Relaxed point defects in SbKNa2 (Fm-3m)

Each is one defect in a periodic cell, named by the atoms that it adds and removes. Nearby atoms may have rearranged, and its site needn't be the most stable one. Unless it was free, the lattice is the bulk crystal's, which may come from another functional.

One Sb vacancy (K12Na24Sb11, charge +3), relaxed in r2SCAN+rVV10:
47
Lattice="-7.6693 0 -7.6693 -7.6693 7.6693 0 7.6693 7.6693 -7.6693" pbc="T T T"
Na -2.122 9.81 -13.23
Na -5.544 13.223 -13.242
Sb -3.789 7.666 -11.551
Sb -7.674 11.54 -11.546
K -0.027 7.652 -11.368
K -3.978 11.378 -11.38
Na -2.12 13.222 -9.815
Na -1.932 5.735 -9.564
Na -9.532 5.804 -9.6
Na -5.742 5.776 -9.602
Na -9.562 9.598 -9.604
Na 1.921 9.586 -9.602
Na 1.863 5.741 -9.535
Na -5.793 9.535 -9.549
Na -1.927 9.526 -9.536
Sb -3.882 3.79 -7.668
K -7.654 3.972 -7.681
Sb -0.03 7.644 -7.654
K 3.678 7.649 -7.654
K -11.353 7.686 -7.695
Sb -7.645 7.688 -7.696
K -3.837 7.666 -7.673
K -0.019 11.356 -7.669
K -7.671 11.5 -7.674
Sb -3.791 11.542 -7.683
Na -5.744 5.804 -5.81
Na -1.878 5.796 -5.802
Na -9.534 9.596 -5.805
Na -5.738 9.599 -5.785
Na -9.593 5.745 -5.748
Na 1.887 5.733 -5.747
Na 1.866 9.531 -5.742
Na -1.931 9.556 -5.746
Na -2.082 13.241 -5.599
Na -5.555 2.111 -5.531
K -3.693 3.958 -3.968
K -7.644 7.68 -3.983
Sb -7.67 3.835 -3.834
Sb 0.002 3.797 -3.8
Sb -11.505 7.666 -3.838
Sb -3.88 7.667 -3.79
K -0.001 7.667 -3.839
K -3.835 11.503 -3.839
Na -2.129 2.101 -2.117
Na 2.07 2.093 -2.091
Na -5.549 5.523 -2.119
Sb -3.834 3.836 -0.004

One Sb vacancy (K12Na24Sb11, charge -3, atomic moments summing to 0.7 μB), relaxed in r2SCAN+rVV10:
47
Lattice="-7.6693 0 -7.6693 -7.6693 7.6693 0 7.6693 7.6693 -7.6693" pbc="T T T"
Na -5.901 13.523 -13.554
Na -1.803 9.488 -13.506
Na -9.464 13.51 -13.523
Na -5.7 9.605 -13.362
K -3.791 11.541 -11.504
Sb -3.918 7.655 -11.415
K 0.026 7.699 -11.364
Sb -7.637 11.438 -11.449
Na -5.77 5.717 -9.596
Na -1.892 5.736 -9.606
Na -9.581 9.588 -9.602
Na 1.951 9.649 -9.615
Na -1.939 9.655 -9.6
Na -5.721 13.361 -9.603
Na -5.771 9.568 -9.536
Na -1.75 13.5 -9.401
Sb -3.768 3.89 -7.717
K -7.724 3.98 -7.697
Sb -7.706 7.635 -7.663
K -11.401 7.667 -7.684
K -3.837 7.667 -7.674
Sb 0.033 7.696 -7.687
K 3.725 7.664 -7.665
K 0.049 11.349 -7.654
K -7.672 11.498 -7.674
Sb -3.901 11.443 -7.631
Na -5.92 1.83 -5.941
Na 1.906 5.74 -5.753
Na -1.901 5.765 -5.818
Na -1.896 9.617 -5.755
Na -1.96 1.975 -5.745
Na -9.623 5.688 -5.729
Na -5.73 5.678 -5.749
Na -5.779 9.597 -5.741
K -7.696 7.632 -3.985
Sb -0.038 3.894 -3.898
Sb -3.753 7.68 -3.934
Sb -7.669 3.833 -3.836
K -3.883 3.792 -3.843
Sb -11.505 7.668 -3.836
K 0 7.666 -3.84
K -3.833 11.503 -3.841
Na -1.976 5.731 -1.989
Na -1.778 1.808 -1.804
Na 1.797 1.828 -1.821
Na -5.872 5.842 -1.839
Sb -3.833 3.833 -0.002

One Sb vacancy (K12Na24Sb11, charge -1, atomic moments summing to 0.7 μB), relaxed in r2SCAN+rVV10:
47
Lattice="-7.6693 0 -7.6693 -7.6693 7.6693 0 7.6693 7.6693 -7.6693" pbc="T T T"
Na -1.822 9.516 -13.444
Na -5.734 9.585 -13.377
Na -9.531 13.446 -13.429
Na -5.864 13.453 -13.449
Sb -3.88 7.658 -11.457
Sb -7.657 11.454 -11.451
K -3.813 11.509 -11.507
K 0.002 7.682 -11.341
Na -5.759 5.744 -9.611
Na -1.922 5.728 -9.58
Na -9.577 9.594 -9.604
Na -5.765 9.567 -9.564
Na -1.954 9.61 -9.609
Na 1.954 9.638 -9.604
Na -5.732 13.367 -9.597
Na -1.786 13.438 -9.521
Sb -3.799 3.861 -7.684
K -7.686 3.963 -7.682
K 3.77 7.646 -7.667
K -11.444 7.686 -7.685
Sb -7.693 7.658 -7.68
K -3.837 7.667 -7.673
Sb 0.019 7.674 -7.671
K 0.011 11.368 -7.667
K -7.669 11.502 -7.672
Sb -3.868 11.473 -7.665
Na -5.884 1.896 -5.83
Na -1.938 1.966 -5.757
Na -1.907 5.768 -5.784
Na -5.748 9.606 -5.766
Na -9.63 5.703 -5.738
Na -5.725 5.719 -5.744
Na 1.905 5.741 -5.741
Na -1.912 9.585 -5.738
K -7.673 7.651 -4.009
Sb -0.018 3.879 -3.895
Sb -3.79 7.675 -3.889
Sb -3.835 0.001 -3.835
Sb -7.67 3.833 -3.836
K -3.859 3.822 -3.843
K -0.001 7.667 -3.837
K -3.834 11.502 -3.839
Na -1.938 5.741 -1.976
Na -1.806 1.873 -1.904
Na -5.857 5.817 -1.911
Na -5.811 9.555 -1.922
Sb -3.833 3.835 -0.001

One Sb vacancy (K12Na24Sb11, charge -2, atomic moments summing to 0.3 μB), relaxed in r2SCAN+rVV10:
47
Lattice="-7.6693 0 -7.6693 -7.6693 7.6693 0 7.6693 7.6693 -7.6693" pbc="T T T"
Na -1.779 9.507 -13.489
Na -5.922 13.449 -13.511
Na -9.502 13.456 -13.478
Na -5.699 9.581 -13.359
Sb -7.645 11.44 -11.455
K -3.811 11.524 -11.507
Sb -3.894 7.658 -11.439
K 0.012 7.69 -11.354
Na -5.756 5.734 -9.609
Na -1.91 5.724 -9.591
Na -9.582 9.602 -9.597
Na -1.958 9.625 -9.618
Na 1.964 9.641 -9.617
Na -5.733 13.362 -9.597
Na -5.774 9.569 -9.547
Na -1.748 13.434 -9.452
Sb -3.778 3.878 -7.697
K -7.7 4.024 -7.693
K 3.776 7.639 -7.673
K -11.45 7.693 -7.68
Sb -7.712 7.651 -7.665
K -3.838 7.666 -7.674
Sb 0.039 7.684 -7.681
K 0.025 11.303 -7.657
K -7.67 11.501 -7.673
Sb -3.895 11.455 -7.652
Na -5.918 1.895 -5.895
Na -1.939 1.975 -5.751
Na -1.9 5.765 -5.806
Na -5.761 9.61 -5.757
Na -9.635 5.7 -5.735
Na -5.715 5.698 -5.731
Na 1.91 5.73 -5.749
Na -1.919 9.597 -5.743
K -7.682 7.641 -3.998
Sb -0.028 3.892 -3.895
Sb -3.778 7.677 -3.908
Sb -7.669 3.834 -3.837
K -3.86 3.812 -3.842
Sb -11.503 7.668 -3.837
K -0.002 7.667 -3.839
K -3.835 11.501 -3.84
Na -1.965 5.751 -1.985
Na 1.823 1.879 -1.867
Na -5.897 5.831 -1.852
Na -1.754 1.874 -1.848
Sb -3.833 3.835 -0.002

One interstitial Sb atom (K12Na24Sb13, charge +1, atomic moments summing to 0.9 μB), loosely relaxed in r2SCAN+rVV10:
49
Lattice="-7.6693 0 -7.6693 -7.6693 7.6693 0 7.6693 7.6693 -7.6693" pbc="T T T"
Sb 0.942 7.677 -14.366
Na -1.864 9.367 -13.52
Na -1.933 5.807 -13.402
Na -5.429 13.088 -13.081
K -3.761 11.071 -11.588
Sb -3.809 7.604 -11.531
Sb -7.668 11.461 -11.495
K 0.045 7.652 -11.197
Na -2.265 13.082 -9.919
Na -5.763 5.731 -9.58
Na -1.948 5.717 -9.582
Na -5.768 9.534 -9.57
Na -9.581 9.614 -9.621
Na 1.891 9.709 -9.553
Na -5.724 13.259 -9.623
Na -9.467 5.793 -9.518
Na -1.862 9.549 -9.453
K -7.651 3.606 -7.698
Sb -3.826 3.874 -7.668
K 3.542 7.625 -7.741
Sb -7.638 7.695 -7.706
K -3.834 7.668 -7.67
K -7.668 11.503 -7.671
Sb -3.843 11.462 -7.674
Sb -0.03 7.643 -7.636
K -11.21 7.711 -7.602
K -0.018 11.731 -7.645
Na -5.805 5.786 -5.888
Na -9.56 5.629 -5.789
Na -1.899 5.804 -5.771
Na 1.8 9.546 -5.824
Na -5.721 9.62 -5.758
Na -1.906 9.606 -5.762
Na -1.944 2.08 -5.72
Na 1.913 5.722 -5.72
Na -5.406 2.256 -5.423
K -7.714 7.684 -4.145
Sb -3.835 0 -3.836
Sb -7.669 3.834 -3.836
Sb -0.001 3.874 -3.847
K -3.904 4.264 -3.755
Sb -3.859 7.732 -3.811
K 0.001 7.669 -3.836
K -3.835 11.502 -3.835
Na -2.241 2.246 -2.258
Na -5.737 9.527 -1.939
Na -5.802 5.965 -1.824
Sb -8.608 7.657 -0.977
Sb -3.834 3.834 -0.001

One interstitial Sb atom (K12Na24Sb13, charge +3), loosely relaxed in r2SCAN+rVV10:
49
Lattice="-7.6693 0 -7.6693 -7.6693 7.6693 0 7.6693 7.6693 -7.6693" pbc="T T T"
Na -1.808 9.76 -13.456
Na -1.98 5.891 -13.448
Sb -5.77 13.706 -13.324
Na -4.844 10.678 -13.077
Sb 3.748 7.672 -11.585
Sb -3.932 7.877 -11.602
Sb -7.511 11.728 -11.634
K -0.213 7.92 -11.422
K -7.928 7.462 -11.222
K -3.479 11.85 -11.039
Na -5.712 5.824 -9.643
Na -2.038 5.865 -9.613
Na -5.716 9.665 -9.599
Na 1.836 9.699 -9.626
Na 1.879 5.877 -9.545
Na -9.681 9.639 -9.539
Na -1.974 9.655 -9.469
Na -1.727 13.576 -9.374
Sb -0.116 7.648 -7.827
K -11.454 7.749 -7.752
Sb -3.831 3.904 -7.748
K -0.019 3.907 -7.74
K -7.554 3.984 -7.745
K -3.935 7.715 -7.681
Sb -7.687 7.767 -7.716
K 0.069 11.543 -7.676
Sb -7.624 0.098 -7.571
K 3.741 7.816 -7.647
Sb -3.822 11.649 -7.626
Na -1.887 2.027 -5.868
Na -9.552 5.777 -5.864
Na -2.064 9.608 -5.864
Na -5.752 2.057 -5.786
Na 1.866 5.698 -5.785
Na -5.719 5.826 -5.785
Na -1.945 5.804 -5.848
Na -5.773 9.681 -5.812
Na 1.161 8.813 -5.532
K -7.609 7.714 -3.977
Sb -0.024 3.842 -3.868
K -3.824 3.921 -3.93
K 3.791 3.888 -3.898
Sb -3.824 7.766 -3.864
Sb -7.643 3.969 -3.825
Na 1.955 1.994 -1.989
Na -1.802 2.052 -1.999
Na -5.697 5.825 -1.967
Na -1.975 5.755 -1.925
Sb -3.667 3.849 -0.223

One interstitial Sb atom (K12Na24Sb13, charge -1), loosely relaxed in r2SCAN+rVV10:
49
Lattice="-7.6693 0 -7.6693 -7.6693 7.6693 0 7.6693 7.6693 -7.6693" pbc="T T T"
Sb -6.682 15.303 -14.372
Na -1.755 9.261 -13.619
Na -1.844 5.954 -13.506
Na -5.452 13.096 -13.097
K -3.667 11.061 -11.649
Sb -3.819 7.588 -11.522
Sb -7.665 11.405 -11.451
K 0.089 7.676 -11.219
Na -2.231 13.113 -9.866
Na -5.686 13.239 -9.668
Na -5.78 5.689 -9.565
Na -1.922 5.729 -9.607
Na -5.755 9.536 -9.582
Na -9.604 9.608 -9.594
Na 1.883 9.741 -9.553
Na -9.472 5.745 -9.508
Na -1.827 9.595 -9.451
K 3.529 7.659 -7.773
K -7.657 3.436 -7.698
Sb -11.504 3.835 -7.668
Sb -3.799 3.921 -7.67
Sb -7.633 7.675 -7.706
K -3.834 7.668 -7.67
Sb -3.87 11.416 -7.672
K -7.669 11.504 -7.671
K -11.196 7.675 -7.569
Sb -0.034 7.66 -7.637
K -0.013 11.899 -7.649
Na -5.842 5.741 -5.889
Na -9.549 5.598 -5.79
Na -1.914 5.801 -5.758
Na -1.889 9.65 -5.777
Na 1.801 9.592 -5.834
Na -1.982 2.095 -5.675
Na 1.938 5.73 -5.75
Na -5.745 9.611 -5.735
Na -5.44 2.222 -5.479
K -7.756 7.659 -4.123
Sb -0.002 3.931 -3.889
Sb -3.835 0 -3.833
Sb -7.667 3.835 -3.835
K 3.834 3.834 -3.835
Sb -3.848 7.748 -3.821
K 0.001 7.668 -3.836
K -4.002 4.275 -3.695
Na -2.223 2.242 -2.244
Na -5.821 9.376 -1.832
Na -5.912 6.075 -1.72
Sb -0.989 0.032 -0.971

One interstitial Sb atom (K12Na24Sb13, charge +2, atomic moments summing to 0.4 μB), relaxed in r2SCAN+rVV10:
49
Lattice="-7.6693 0 -7.6693 -7.6693 7.6693 0 7.6693 7.6693 -7.6693" pbc="T T T"
Na -5.172 11.76 -13.571
Na -1.967 9.704 -13.493
Na -1.967 5.938 -13.34
Sb -6.279 14.253 -13.034
Sb -7.601 11.646 -11.567
Sb -3.898 7.762 -11.451
K -7.76 7.648 -11.44
K -3.696 11.568 -11.134
K -0.505 8.184 -11.049
Na -5.744 5.765 -9.636
Na 1.821 5.93 -9.61
Na 1.926 9.688 -9.567
Na -1.828 13.517 -9.628
Na -1.99 5.75 -9.522
Na -9.707 9.512 -9.466
Na -5.757 9.587 -9.535
Na -2.089 9.703 -9.218
K -7.609 3.867 -7.805
K 3.888 7.705 -7.775
Sb -3.836 3.831 -7.685
K 0.031 3.884 -7.682
K -11.547 7.507 -7.669
Sb -7.665 7.693 -7.715
K -0.079 11.675 -7.666
K -3.911 7.617 -7.604
Sb -0.062 7.711 -7.642
Sb -3.841 11.649 -7.602
Na -9.522 5.702 -5.854
Na -9.55 9.595 -5.872
Na -5.726 5.713 -5.798
Na -1.884 5.753 -5.777
Na -1.941 9.624 -5.76
Na -5.71 9.668 -5.792
Na -5.806 2.041 -5.749
Na 1.909 5.761 -5.742
Na 1.808 9.09 -5.72
K -3.748 3.84 -3.957
K -7.519 7.687 -4.015
Sb 0.065 3.843 -3.931
K 3.834 3.872 -3.855
Sb -3.807 7.698 -3.862
Sb -7.675 3.941 -3.832
Sb -11.438 7.657 -3.844
Na -1.742 1.948 -2.168
Na -5.661 5.714 -2.034
Na -1.852 5.763 -2.043
Na -5.674 9.614 -1.981
Sb -3.533 3.694 -0.408
Sb -0.06 0.06 -0.118

One interstitial K atom (K13Na24Sb12, charge +1), loosely relaxed in r2SCAN+rVV10:
49
Lattice="-7.6693 0 -7.6693 -7.6693 7.6693 0 7.6693 7.6693 -7.6693" pbc="T T T"
Sb -0.126 7.796 -15.269
Sb -3.865 11.529 -15.264
Na -5.706 9.594 -13.432
Na -1.986 9.622 -13.387
Na -5.773 13.408 -13.311
Sb -3.846 7.671 -11.585
Sb -7.665 11.497 -11.563
K -0.035 7.666 -11.509
K -3.859 11.51 -11.499
Sb -0.04 11.494 -11.473
Na -5.719 5.709 -9.774
Na -1.898 5.738 -9.697
Na -9.558 9.608 -9.692
Na -1.972 9.559 -9.681
Na 1.915 9.502 -9.611
Na -5.754 9.616 -9.638
Na -5.777 13.39 -9.601
Na -2.004 13.389 -9.56
Sb -3.881 3.879 -7.931
Sb -7.567 7.555 -7.888
K -7.707 3.827 -7.788
K -3.834 7.646 -7.845
K -0.072 3.829 -7.732
K -11.461 7.727 -7.722
Sb -0.004 7.651 -7.729
K 3.81 7.676 -7.67
Sb -3.851 11.487 -7.72
K -0.204 11.229 -7.563
Na -5.753 5.751 -5.989
Na -5.671 9.576 -5.851
Na -5.938 1.908 -5.802
Na -9.568 5.678 -5.766
Na 1.908 5.712 -5.849
Na 5.747 5.784 -5.785
Na -1.905 5.894 -5.844
Na -1.989 9.523 -5.764
Na -8.929 8.96 -5.734
K -3.162 3.055 -4.898
K -3.798 11.529 -3.958
Sb 0.033 3.773 -3.935
Sb -11.468 7.589 -3.882
K 0.079 7.711 -3.943
Sb -3.792 7.805 -3.919
K -7.448 7.482 -3.589
K -4.526 4.68 -3.104
Na 1.944 1.985 -1.993
Na -1.784 5.798 -2.044
Na -1.982 1.924 -1.942
Na -6.201 5.672 -1.137

One interstitial Na atom (K12Na25Sb12, charge +1), relaxed in r2SCAN+rVV10:
49
Lattice="-7.6693 0 -7.6693 -7.6693 7.6693 0 7.6693 7.6693 -7.6693" pbc="T T T"
Sb -3.837 11.549 -15.26
Na -5.743 9.61 -13.436
Na -2.002 9.598 -13.423
Na -5.8 13.414 -13.415
Sb -3.846 7.679 -11.545
Sb -7.673 11.508 -11.526
K -3.863 11.524 -11.527
K -0.132 7.558 -11.398
Na -5.743 5.785 -9.694
Na -1.952 5.728 -9.618
Na -9.548 9.598 -9.627
Na -5.751 9.594 -9.621
Na -1.939 9.622 -9.625
Na 1.897 9.574 -9.632
Na -5.753 13.398 -9.589
Na -1.966 13.4 -9.586
Na -9.407 5.916 -9.539
Sb -3.844 3.888 -7.858
K -7.676 3.846 -7.734
K 0.002 3.884 -7.726
Sb -7.553 7.633 -7.725
K -11.484 7.711 -7.686
K -3.814 7.676 -7.74
Sb -0.009 7.675 -7.694
K 3.802 7.697 -7.689
Sb 7.559 7.655 -7.698
Sb -3.839 11.509 -7.705
K -0.058 11.427 -7.637
Na -9.552 5.744 -5.774
Na -5.7 5.709 -5.817
Na -1.931 5.74 -5.777
Na 1.913 5.749 -5.79
Na -5.64 9.589 -5.789
Na -1.946 9.573 -5.758
Na -1.957 13.423 -5.807
Na -6.301 1.714 -5.711
Na -8.946 9.33 -5.727
Na -3.747 2.562 -5.327
Sb -0.065 3.838 -3.871
Sb -11.511 7.653 -3.88
K 0.024 7.711 -3.935
K -3.821 11.516 -3.885
Sb -7.617 3.839 -3.829
Sb -3.822 7.73 -3.809
K -7.524 7.516 -3.748
K -3.877 4.331 -3.285
Na -1.928 1.906 -1.987
Na 1.899 1.946 -1.95
Na -5.896 5.804 -1.647

Sb in place of one K atom (K11Na24Sb13, charge +2), relaxed in r2SCAN+rVV10:
48
Lattice="-7.6693 0 -7.6693 -7.6693 7.6693 0 7.6693 7.6693 -7.6693" pbc="T T T"
Sb -7.622 15.301 -15.295
Sb -3.823 11.464 -15.209
Na -1.906 9.463 -13.46
Na -9.537 13.425 -13.426
Na -5.766 13.388 -13.392
K -7.624 7.644 -11.481
Sb -3.782 7.663 -11.463
K -3.899 11.473 -11.471
Sb -3.813 15.192 -11.493
K 0.071 7.629 -11.435
Sb -7.747 11.438 -11.44
Na 2.157 9.695 -9.715
Na -5.826 5.815 -9.572
Na -1.859 5.812 -9.602
Na -9.502 9.57 -9.573
Na -5.727 9.545 -9.547
Na -1.921 9.507 -9.509
Na -5.718 13.402 -9.526
Na -1.924 13.472 -9.476
Sb -7.821 7.739 -7.764
K -7.754 3.707 -7.694
Sb 0.015 7.65 -7.656
K 3.877 7.706 -7.7
K -7.647 11.487 -7.663
Sb -3.771 11.457 -7.666
K -11.433 7.602 -7.609
K -3.753 7.646 -7.636
K 0.049 11.431 -7.64
Sb -3.959 3.962 -7.383
Na -6.133 6.051 -6.059
Na -9.602 5.788 -5.79
Na 1.976 5.785 -5.802
Na -5.85 9.565 -5.842
Na -1.832 9.581 -5.808
Na -5.691 1.735 -5.713
Na -1.736 5.683 -5.682
Na 1.931 9.525 -5.742
Na -2.061 2.047 -5.516
Sb -4.383 4.381 -4.326
Sb -7.379 3.947 -3.924
K 3.826 3.893 -3.93
Sb -3.975 7.392 -3.931
Sb 0.157 3.796 -3.823
K -7.756 7.692 -3.71
Na -2.245 2.2 -2.228
Na -2.053 5.499 -2.048
Na 1.788 1.842 -1.845
Na -5.716 5.702 -1.701

Sb in place of one K atom (K11Na24Sb13, charge -2), relaxed in r2SCAN+rVV10:
48
Lattice="-7.6693 0 -7.6693 -7.6693 7.6693 0 7.6693 7.6693 -7.6693" pbc="T T T"
Sb -3.661 11.365 -15.15
Na -1.901 9.449 -13.522
Na -5.632 13.421 -13.506
Na -9.285 13.319 -13.386
Sb -3.776 7.583 -11.533
K 0.274 7.926 -11.483
K -3.849 11.441 -11.55
Sb -7.551 11.476 -11.541
Sb -3.757 15.074 -11.477
K -7.762 7.541 -11.389
Na -1.797 5.761 -9.665
Na -1.915 9.57 -9.658
Na -9.498 9.682 -9.724
Na -1.789 13.37 -9.724
Na -5.694 5.765 -9.598
Na -5.719 9.569 -9.601
Na -5.758 13.248 -9.541
Na 2.335 8.996 -9.222
K 0.308 11.462 -7.981
Sb -3.808 3.905 -7.807
K -7.756 4.055 -7.823
Sb -7.527 7.698 -7.769
K -3.815 7.649 -7.693
Sb 0.003 7.575 -7.651
Sb -15.251 7.695 -7.684
Sb -3.733 11.459 -7.689
K -11.132 7.962 -7.563
K 4.116 7.345 -7.531
K -7.896 11.284 -7.468
Na -9.643 5.807 -5.923
Na -5.789 2.156 -5.795
Na 1.854 5.712 -5.785
Na -5.676 9.59 -5.821
Na -1.769 9.658 -5.818
Na -2.045 5.741 -5.696
Na 1.949 9.458 -5.737
Na -5.478 5.595 -5.477
Na -2.928 2.694 -4.852
Sb -8.084 3.872 -4.252
K -7.832 7.804 -4.175
Sb -0.004 3.849 -3.858
K 3.862 3.905 -3.91
Sb -3.753 7.962 -3.908
Sb -5.424 3.71 -3.07
Na -2.662 5.269 -2.432
Na 1.906 2.012 -1.966
Na -2 1.921 -1.933
Na -5.626 6.363 -1.914

Sb in place of one K atom (K11Na24Sb13, charge -4), loosely relaxed in r2SCAN+rVV10:
48
Lattice="-7.6693 0 -7.6693 -7.6693 7.6693 0 7.6693 7.6693 -7.6693" pbc="T T T"
Sb -3.884 11.445 -14.973
Na -9.499 13.467 -13.479
Na -5.774 9.546 -13.36
Na -1.964 9.611 -13.378
Na -5.722 13.366 -13.374
K -3.73 3.946 -11.611
Sb -3.833 7.669 -11.507
K 0.135 7.788 -11.516
Sb -7.674 11.5 -11.502
Sb -0.313 11.452 -11.473
K -3.941 11.392 -11.403
Sb -3.893 14.98 -11.425
Na 2.198 9.823 -9.832
Na -5.702 5.729 -9.63
Na -1.906 5.803 -9.641
Na -9.62 9.634 -9.638
Na -1.955 9.569 -9.582
Na -5.784 13.358 -9.551
Na -1.964 13.37 -9.62
Na -5.844 9.541 -9.541
Sb -3.805 3.895 -8.028
K 3.847 7.746 -7.76
K 0.142 11.506 -7.799
K -7.668 3.839 -7.67
K -11.517 7.666 -7.676
Sb -7.7 7.672 -7.656
Sb 0 7.666 -7.667
Sb -3.836 11.506 -7.669
K -3.861 7.596 -7.583
K -0.15 3.835 -7.547
Na 1.961 5.772 -5.769
Na -1.899 9.647 -5.799
Na -5.706 9.639 -5.722
Na -5.492 2.19 -5.554
Na -9.687 5.653 -5.63
Na -2.163 2.097 -5.504
Na -5.516 5.489 -5.517
Na -2.195 5.514 -5.511
Sb 0.329 3.894 -3.886
Sb -3.79 8.021 -3.918
Sb -3.818 3.819 -3.842
K -0.144 7.548 -3.832
K -7.661 7.657 -3.844
Na -2.118 2.147 -2.151
Na -5.492 5.55 -2.188
Na -2.169 5.472 -2.105
Na 1.999 2.023 -2.037
Sb -7.648 7.671 -0.02

Sb in place of one K atom (K11Na24Sb13, charge +1, atomic moments summing to 0.4 μB), relaxed in r2SCAN+rVV10:
48
Lattice="-7.6693 0 -7.6693 -7.6693 7.6693 0 7.6693 7.6693 -7.6693" pbc="T T T"
Sb -3.82 11.45 -15.247
Na -1.875 9.439 -13.475
Na -5.727 13.331 -13.415
Na -9.526 13.381 -13.417
K -3.858 3.894 -11.518
K -7.663 7.682 -11.483
Sb -3.779 7.656 -11.45
K -3.851 11.427 -11.494
Sb -3.79 15.123 -11.507
K 0.048 7.548 -11.428
Sb -7.687 11.493 -11.421
Na 2.074 9.586 -9.671
Na -9.513 9.563 -9.594
Na -5.818 1.881 -9.524
Na -1.875 5.808 -9.543
Na -5.854 5.87 -9.54
Na -1.892 9.494 -9.513
Na -5.761 9.599 -9.519
Na -5.705 13.371 -9.52
Na -1.88 13.403 -9.503
K -7.736 3.774 -7.707
K -11.412 7.569 -7.704
K 3.958 7.685 -7.739
Sb -7.729 7.754 -7.66
Sb -3.756 11.494 -7.679
K 0.105 11.46 -7.662
Sb 0.056 15.22 -7.664
K -0.028 3.878 -7.578
K -3.777 7.737 -7.602
Sb 0.01 7.662 -7.647
Sb -4.007 3.903 -7.427
Na -5.773 1.513 -5.815
Na -9.534 5.79 -5.81
Na 1.97 5.813 -5.772
Na -5.92 6.168 -5.767
Na 1.952 9.506 -5.748
Na -1.875 9.635 -5.712
Na -5.793 9.658 -5.738
Na -2.032 1.967 -5.614
Na -2.011 5.733 -5.529
Sb -4.509 3.861 -4.465
Sb -7.468 3.829 -3.971
Sb 0.076 3.875 -3.824
Sb -3.87 7.877 -3.802
K -7.769 7.791 -3.651
Na -2.343 2.315 -2.345
Na -2.154 5.559 -2.175
Na -5.578 5.698 -1.996

Sb in place of one K atom (K11Na24Sb13, charge -1, atomic moments summing to 0.4 μB), relaxed in r2SCAN+rVV10:
48
Lattice="-7.6693 0 -7.6693 -7.6693 7.6693 0 7.6693 7.6693 -7.6693" pbc="T T T"
Sb -3.738 11.431 -15.224
Na -1.874 9.545 -13.517
Na -5.703 13.462 -13.494
Na -5.737 9.484 -13.356
Na -9.294 13.311 -13.388
Sb -3.75 7.627 -11.549
K 0.205 7.888 -11.478
Sb -7.569 11.485 -11.54
K -3.854 11.494 -11.539
Sb -3.786 15.171 -11.487
K -7.758 7.555 -11.383
Na -9.502 9.676 -9.72
Na -1.827 13.446 -9.688
Na -1.822 5.738 -9.646
Na -5.683 5.794 -9.625
Na -1.957 9.549 -9.629
Na -5.724 9.58 -9.592
Na -5.786 13.225 -9.513
Na 2.234 8.875 -9.094
K 0.24 11.426 -7.979
Sb -3.821 3.901 -7.805
K -7.715 4.084 -7.831
Sb -7.54 7.703 -7.769
K -3.846 7.636 -7.676
Sb -15.273 7.7 -7.704
Sb -3.725 11.48 -7.699
Sb -0.047 7.566 -7.613
K -11.134 7.926 -7.629
K 4.134 7.371 -7.478
K -7.883 11.288 -7.48
Na -5.754 2.08 -5.91
Na -9.601 5.84 -5.931
Na 1.855 5.716 -5.788
Na -5.67 9.6 -5.834
Na -1.815 9.643 -5.801
Na -2.016 5.771 -5.709
Na -5.445 5.559 -5.479
Na -2.771 2.693 -4.987
K -7.798 7.85 -4.171
Sb -7.983 3.943 -4.148
Sb 0.018 3.865 -3.865
K 3.849 3.896 -3.904
Sb -3.787 7.912 -3.889
Sb -5.302 3.473 -3.071
Na -2.547 5.306 -2.441
Na 1.894 1.986 -1.97
Na -5.634 6.234 -1.95
Na -2.002 1.943 -1.942

Sb in place of one K atom (K11Na24Sb13, charge -3, atomic moments summing to 0.4 μB), relaxed in r2SCAN+rVV10:
48
Lattice="-7.6693 0 -7.6693 -7.6693 7.6693 0 7.6693 7.6693 -7.6693" pbc="T T T"
Sb -3.857 11.449 -15.159
Na -1.955 9.573 -13.421
Na -5.744 13.38 -13.401
K -3.748 3.935 -11.563
Sb -3.834 7.669 -11.504
K 0.082 7.73 -11.516
K -3.925 11.4 -11.452
Sb -7.669 11.5 -11.503
Sb -0.301 11.453 -11.522
Sb -3.876 14.996 -11.463
Na 2.114 9.786 -9.858
Na -5.681 2.006 -9.644
Na -5.718 5.764 -9.595
Na -1.912 5.793 -9.598
Na -9.604 9.627 -9.614
Na -1.948 9.569 -9.591
Na -5.779 13.358 -9.557
Na -1.952 13.36 -9.625
Na -5.822 9.552 -9.53
Sb -3.815 3.888 -7.855
K 3.843 7.713 -7.773
K 0.106 11.504 -7.791
K -7.665 3.836 -7.669
K -11.512 7.667 -7.674
Sb 0.001 7.665 -7.668
Sb -3.837 11.503 -7.667
K -0.114 3.835 -7.554
K -3.856 7.625 -7.571
Sb -7.699 7.676 -7.647
Na 1.946 5.769 -5.75
Na 1.907 9.546 -5.752
Na -1.898 9.642 -5.793
Na -1.859 13.453 -5.816
Na -9.666 5.663 -5.709
Na -5.725 9.651 -5.714
Na -5.556 2.103 -5.543
Na -2.125 2.064 -5.496
Na -5.589 5.556 -5.503
Na -2.108 5.561 -5.493
Sb -3.797 8.004 -3.881
Sb -3.825 3.831 -3.844
Sb 0.307 3.888 -3.82
K -0.089 7.608 -3.828
K -7.662 7.659 -3.837
Na -2.065 2.101 -2.154
Na -5.522 5.591 -2.169
Na -2.111 5.557 -2.131
Sb -7.648 7.667 -0.029
